Cubic Y2Ir6B from first principles

This crystal was built from Y2Ni6B (Fm-3m; itself a constructed crystal) by replacing Ni by Ir.

How was it computed?
We optimised the atoms and lattice with plane-wave r2SCAN in our DFT code, keeping the symmetry. For comparison we relaxed it with the hybrid HSE06 (our DFT code).

Computing times, on virtual CPUs of a shared AMD EPYC server
Method | k-points | One run
r2SCAN (our DFT code) | 7×7×7 | 33 s on 1 CPU
r2SCAN (GPAW) | 7×7×7 | not given
r2SCAN+rVV10 (our DFT code) | 7×7×7 | 86 s on 1 CPU
HSE06 (our DFT code) | 7×7×7 | 31 s on 8 CPUs
HSEsol (our DFT code) | 7×7×7 | 29 s on 8 CPUs
One run is the wall time to compute the 9-atom cell from scratch, at fixed geometry with those k-points, plus any analysis of its bands, orbitals and charges, which differs between methods.

HSE06 tends to make a metal's bands too wide and its moments too large, so a GGA is often nearer to measurement.

Where are the atoms?
The crystal is cubic (Fm-3m). Its primitive cell in extended XYZ format, in Å:
9
Lattice="0 4.1015 4.1015 4.1015 0 4.1015 4.1015 4.1015 0" pbc="T T T"
B 0 0 0
Ir 2.121 4.101 4.101
Ir 6.082 4.101 4.101
Ir 4.101 2.121 4.101
Ir 4.101 6.082 4.101
Ir 4.101 4.101 2.121
Ir 4.101 4.101 6.082
Y 2.051 2.051 2.051
Y 6.152 6.152 6.152

What does the calculation predict?
Formation energy (eV/atom): r2SCAN gives −0.709, HSE06 gives −0.787
Volume per atom (Å³): r2SCAN gives 15.33, HSE06 gives 15.12

It has no band gap in r2SCAN, and the states at the Fermi level are mainly Ir d. It has none in HSE06 or HSEsol either. VdW-DF2 in the program VASP disagrees on the volume per atom, giving 16.90 Å³.

What is known of its stability?
At 0 K, PBEsol in our DFT code finds no imaginary vibration in a supercell of 72 atoms.